Relaxed structures: amorphous Fe57Si20P18B5

A learned potential made each cell by melting and quenching, and DFT then relaxed it at 0 K.

A cell of the glass, with its volume free (B5Fe55P17Si19), relaxed in r2SCAN:
96
Lattice="10.3484 0 0 0 10.3484 0 0 0 10.3484" pbc="T T T"
Fe 0.687 7.384 0.491
Si 9.911 2.89 0.584
Si 1.861 9.322 0.715
P 3.197 1.737 0.799
Fe 1.773 3.681 0.753
B 2.015 5.826 0.782
Si 6.734 6.856 0.842
Fe 7.41 1.893 0.934
Fe 5.92 4.497 0.927
Fe 3.246 7.474 0.9
Fe 1.089 1.066 0.959
Fe 0.035 5.103 1.422
P 5.857 0.041 1.541
Si 8.128 4.859 1.567
Fe 8.841 7.175 1.724
Si 3.747 4.025 1.784
Fe 7.882 9.478 1.905
P 9.319 1.02 1.989
Fe 5.112 2.114 1.974
Fe 10.27 9.277 2.134
Fe 5.526 8.341 2.309
Si 4.574 6.175 2.361
Fe 8.921 3.06 2.717
P 3.384 8.698 2.674
P 6.74 3.386 2.767
Fe 2.278 5.751 2.77
P 0.43 7.081 2.817
Fe 2.684 2.173 2.878
Fe 6.737 5.929 3.017
Si 0.933 3.639 3.085
Si 1.316 0.415 3.197
P 7.475 7.865 3.484
Fe 6.173 0.337 3.785
Fe 9.383 5.391 3.864
P 4.421 1.881 4.109
Fe 9.319 0.613 4.239
Fe 3.208 4.111 4.283
Fe 9.455 8.426 4.29
Fe 3.973 7.432 4.369
Fe 3.274 10.163 4.392
Si 9.604 3.019 4.818
Fe 7.322 3.994 4.821
Si 5.336 5.53 4.818
Fe 0.999 6.883 4.996
P 5.428 8.965 4.994
Fe 1.338 1.965 5.088
Fe 1.111 9.569 5.237
Fe 1.018 4.529 5.326
Fe 7.766 6.577 5.42
B 2.484 8.108 5.41
P 7.054 1.693 5.525
Fe 5.076 3.374 5.773
B 9.646 5.922 5.848
Fe 7.51 9.506 5.853
B 9.591 9.842 6.034
Fe 5.03 0.712 6.05
Fe 3.051 6.011 6.135
Fe 9.057 1.477 6.531
Si 2.758 3.556 6.522
Fe 5.586 7.231 6.471
Fe 3.822 8.989 6.634
Si 2.643 0.739 6.673
Fe 9.682 7.864 6.782
P 6.648 5.285 6.928
Fe 1.81 7.873 7.34
Fe 7.161 3.24 7.399
Si 0.711 5.832 7.383
Fe 0.93 2.4 7.475
P 7.551 7.788 7.527
Fe 0.757 10.112 7.562
P 9.386 3.533 7.732
Fe 4.569 4.789 7.687
Fe 8.748 5.616 7.728
Fe 6.612 0.962 7.845
Si 4.641 2.355 7.89
B 4.356 0.273 7.992
Fe 8.725 9.877 8.047
Si 4.032 7.187 8.198
Fe 5.855 9.126 8.292
P 1.969 3.655 8.899
P 0.234 8.441 8.922
Fe 8.677 1.84 9.038
Fe 6.247 6.559 8.964
Fe 2.608 1.214 9.069
Fe 2.321 5.772 9.134
Fe 3.143 9.219 9.057
P 0.311 0.93 9.303
P 6.245 2.944 9.598
Fe 8.195 4.06 9.735
Fe 8.405 8.025 9.696
Fe 4.018 3.401 9.842
Si 9.531 5.991 9.814
Fe 5.069 0.823 9.931
Si 7.435 10.244 9.961
Si 4.409 5.748 10.12
Si 5.06 8.447 10.325

A cell of the glass, with its volume free (B5Fe59P19Si21), relaxed in r2SCAN:
104
Lattice="10.6903 0 0 0 10.6903 0 0 0 10.6903" pbc="T T T"
Si 4.757 1.085 0.1
P 1.309 0.335 0.245
Si 3.245 8.224 0.345
B 10.578 8.268 0.568
Fe 9.595 10.016 0.815
Si 10.04 5.328 0.994
Fe 4.553 3.16 1.118
Si 6.839 3.387 1.196
Fe 8.647 7.781 1.326
Si 5.088 5.417 1.407
Fe 1.501 9.194 1.44
Fe 7.469 5.735 1.467
P 6.124 7.733 1.539
Fe 8.35 1.474 1.66
Si 10.238 2.949 1.708
P 2.328 3.255 1.656
Si 2.272 6.219 1.686
Fe 3.045 0.904 1.891
Fe 7.207 9.724 2.011
Fe 0.258 0.744 2.161
Fe 0.183 7.124 2.159
Fe 5.743 1.171 2.279
Fe 4.074 7.452 2.33
Fe 0.869 4.554 2.585
Si 4.795 9.65 2.706
B 9.024 6.383 2.776
Fe 3.487 4.738 3.005
P 9.103 10.47 3.026
Fe 6.036 4.117 3.259
Fe 8.913 4.318 3.314
Si 4.1 2.58 3.438
P 7.382 2.443 3.544
Si 1.97 7.853 3.539
Si 1.735 10.272 3.502
Fe 1.464 2.219 3.623
Si 5.334 6.271 3.787
Fe 8.797 8.327 3.816
Fe 9.474 1.982 3.872
Fe 3.724 0.486 4.303
Fe 7.612 6.112 4.293
Fe 10.395 6.314 4.332
P 1.853 5.082 4.472
Fe 6.454 10.124 4.457
Fe 4.557 8.627 4.84
Fe 3.348 6.56 4.898
Fe 10.383 10.514 4.857
Fe 5.79 1.93 4.97
Fe 0.148 3.977 5.176
Si 4.587 4.381 5.216
P 6.997 8.063 5.257
B 10.672 1.978 5.424
P 10.661 8.328 5.361
Si 7.989 0.955 5.463
Fe 2.807 2.998 5.501
Si 1.718 0.861 5.58
Fe 2.181 9.231 5.574
Fe 6.861 4.21 5.742
P 8.933 4.999 5.858
Fe 5.664 6.329 6.211
Si 4.973 10.676 6.191
Fe 8.468 9.471 6.377
Fe 9.036 2.787 6.609
P 3.733 7.552 6.799
Fe 10.184 6.554 6.896
Si 10.018 0.702 7.001
P 6.75 2.399 7.003
Fe 0.883 2.559 7.138
P 1.107 4.989 7.068
Fe 5.889 8.689 7.091
Fe 3.199 0.868 7.237
Fe 3.372 5.215 7.285
Fe 0.061 9.204 7.368
P 2.977 2.991 7.773
Si 5.733 4.501 7.793
P 2.135 9.739 7.853
Fe 7.892 0.77 8.001
Fe 8.179 4.569 8.088
Fe 5.395 0.26 8.517
P 0.639 7.482 8.564
Si 7.444 9.293 8.616
Fe 1.027 0.871 8.725
P 10.075 3.183 8.726
Fe 4.985 6.542 8.704
Fe 2.854 7.826 8.822
B 4.066 1.788 8.882
Fe 1.496 4.052 9.108
Fe 10.189 5.489 9.122
Si 9.649 10.346 9.148
Fe 6.182 2.522 9.25
Si 4.981 8.859 9.353
Fe 4.133 3.912 9.545
P 2.859 5.76 9.612
Fe 9.392 8.037 9.569
Fe 3.173 10.376 9.794
Fe 6.283 4.931 10.036
P 8.221 6.027 9.962
P 8.1 1.691 10.094
Fe 6.771 7.653 10.151
Fe 10.245 1.644 10.431
Fe 2.558 2.165 10.399
Fe 6.788 0.056 10.531
Fe 1.066 6.731 10.539
Fe 8.688 3.79 10.607
B 8.015 9.18 10.657

A cell of the glass, with its volume free (B5Fe55P17Si19), relaxed in r2SCAN:
96
Lattice="10.3108 0 0 0 10.3108 0 0 0 10.3108" pbc="T T T"
Fe 5.145 0.229 0.054
Fe 10.125 2.369 0.104
Si 0.556 4.614 0.428
B 0.122 0.387 0.617
Fe 3.012 5.11 0.644
Fe 8.025 1.379 0.874
Si 9.561 6.873 0.886
Fe 2.312 10.188 0.914
Fe 5.095 6.572 0.989
P 4.022 8.68 0.967
Fe 3.654 2.108 1.104
Fe 8.984 9.157 1.236
P 1.663 6.94 1.369
Fe 7.347 5.239 1.529
Si 1.327 1.943 1.742
P 5.795 1.659 1.782
Fe 5.194 4.064 1.881
P 6.892 7.68 1.889
P 8.492 3.332 1.977
Fe 6.677 9.955 2.126
Fe 9.709 5.069 2.365
Fe 4.247 0.014 2.575
Si 0.506 9.816 2.587
P 4.044 5.751 2.792
Fe 2.37 8.461 2.822
Fe 2.965 3.557 2.908
Fe 0.089 7.535 2.995
Fe 4.986 8.085 2.981
Fe 1.82 5.618 3.129
P 8.548 10.292 3.125
Fe 7.445 1.904 3.457
Fe 2.248 0.781 3.565
Si 0.649 3.604 3.608
Fe 6.275 6.002 3.592
P 8.527 6.38 3.665
Fe 4.908 2.055 3.846
Fe 7.655 8.391 3.871
Fe 10.049 1.371 4.049
P 6.045 3.896 4.263
Si 5.909 10.084 4.273
Fe 8.293 4.066 4.352
Fe 3.594 6.852 4.581
P 1.433 7.102 4.823
Si 3.448 9.229 4.777
Fe 10.197 5.535 4.855
Si 2.896 2.467 4.956
Fe 0.82 9.294 5.085
B 8.573 2.137 5.177
Si 5.745 7.559 5.257
Fe 2.194 4.659 5.517
P 8.954 8.918 5.649
P 1.164 1.008 5.703
Fe 0.061 3.155 5.814
Si 6.73 1.456 5.885
Fe 4.436 0.796 6.02
Fe 8.013 6.916 5.964
Fe 4.568 3.468 6.175
Fe 6.417 5.052 6.267
Fe 6.655 9.423 6.372
Si 4.183 5.863 6.539
P 8.85 4.985 6.62
Fe 9.16 0.563 6.659
Fe 4.154 8.219 6.834
P 1.99 8.299 6.803
Fe 8.17 2.954 6.935
Fe 0.648 6.262 7.032
Fe 2.248 2.256 7.094
P 1.355 4.221 7.646
Fe -0.001 8.648 7.598
Si 6.313 7.03 7.668
B 3.066 0.683 7.888
Si 6.168 3.361 7.881
Si 10.303 2.226 8.028
Si 4.909 10.047 8.033
Fe 8.008 8.679 8.152
Fe 3.422 4.494 8.259
Fe 6.868 0.924 8.389
Fe 4.392 2.14 8.637
Fe 9.668 4.434 8.632
Si 9.303 6.758 8.702
Si 3.525 6.724 8.855
Fe 1.263 0.589 8.966
Fe 2.813 9.067 8.994
Fe 9.16 0.299 9.182
Si 8.219 2.694 9.21
Fe 5.508 5.247 9.33
Fe 5.24 8.183 9.369
Fe 1.191 6.612 9.555
B 3.182 0.887 9.666
Fe 2.124 2.917 9.729
P 7.725 5.013 9.671
Si 0.475 8.848 9.898
B 4.22 3.699 10.093
Fe 7.477 7.205 10.14
P 7.192 9.556 10.154
Fe 6.171 2.946 10.291

A cell of the glass, with its volume free (B5Fe59P19Si21), relaxed in r2SCAN:
104
Lattice="10.6838 0 0 0 10.6838 0 0 0 10.6838" pbc="T T T"
Fe 2.988 4.392 0.038
Fe 6.835 6.54 0.059
Fe 9.128 8.409 0.074
Si 3.909 8.941 0.248
Si 0.613 7.435 0.457
Fe 6.21 9.134 0.524
Fe 5.313 2.857 0.609
P 9.3 1.887 0.749
Fe 0.792 2.84 0.709
P 6.247 0.669 0.84
Fe 8.305 10.603 1.248
Fe 2.79 6.746 1.29
Si 7.203 4.302 1.447
Fe 5.035 5.194 1.535
Fe 2.009 9.059 1.506
Fe 1.6 0.718 1.604
Fe 8.767 6.072 1.563
Si 10.355 9.703 1.625
Fe 4.16 0.227 1.74
Fe 0.842 5.097 1.664
Si 5.131 7.474 1.7
Si 7.87 8.322 1.908
Fe 7.445 2.163 1.958
Fe 3.259 2.85 2.086
Fe 9.586 3.635 2.327
B 6.802 6.128 2.273
B 5.375 1.816 2.417
Fe 0.068 7.344 2.588
Fe 10.034 1.204 2.919
P 1.01 2.865 2.921
B 2.636 10.212 3.057
Fe 3.371 4.962 3.174
Fe 6.061 9.095 3.245
Fe 3.525 8.394 3.327
P 1.931 6.701 3.403
Si 7.685 0.409 3.467
Fe 5.839 3.578 3.485
Si 9.815 5.531 3.572
Fe 0.782 9.698 3.63
Fe 5.388 6.492 3.789
Fe 8.005 7.038 3.767
Fe 2.212 1.266 3.985
Si 8.064 2.908 4.002
Si 4.393 10.574 4.097
P 9.749 8.452 4.172
Si 4.026 2.823 4.515
Fe 1.91 3.703 4.786
B 4.674 4.882 4.87
Si 6.955 5.161 4.969
P 0.241 0.532 5.068
Fe 10.055 3.657 5.059
P 6.422 7.918 5.217
Si 2.084 8.563 5.182
Fe 2.98 6.243 5.3
Fe 6.486 10.355 5.283
Si 6.14 1.987 5.359
Fe 8.787 1.185 5.499
Fe 9.117 5.744 5.742
Fe 4.307 8.63 5.752
Fe 8.48 8.268 5.934
Fe 4.103 1.035 6.004
Fe 0.043 9.213 6.105
P 1.987 1.672 6.217
Si 0.927 5.276 6.266
Fe 5.288 6.29 6.275
Fe 7.731 3.429 6.419
Fe 3.567 4.181 6.572
P 8.165 10.297 6.949
P 10.177 7.157 6.991
P 9.671 2.476 7.109
Fe 1.855 7.309 7.102
P 5.963 4.493 7.226
Fe 1.009 3.284 7.347
Fe 6.353 8.817 7.316
Fe 6.45 1.002 7.46
Fe 7.477 6.494 7.503
P 4.65 10.255 7.49
Fe 0.295 0.577 7.559
P 3.98 7.011 7.823
Fe 9.54 4.688 7.993
P 1.186 9.23 7.996
Fe 2.734 0.686 8.327
Fe 9.186 8.935 8.314
P 2.755 3.329 8.645
Si 7.809 2.432 8.686
Fe 4.911 3.282 8.698
Fe 3.269 8.977 8.713
Fe 7.302 4.604 9.047
Fe 0.169 7.294 9.021
Fe 10.043 2.256 9.297
P 7.184 8.172 9.307
Fe 7.188 10.447 9.379
Si 5.265 1.212 9.463
Si 0.7 4.309 9.542
Si 2.171 6.352 9.53
Si 9.442 0.054 9.836
Si 8.977 6.257 9.778
P 1.112 1.138 9.947
P 5.292 4.91 10.052
Fe 4.362 6.885 10.067
Fe 0.788 9.655 10.117
Fe 3.192 1.865 10.416
B 2.688 10.5 10.516
Fe 9.086 4.094 10.655
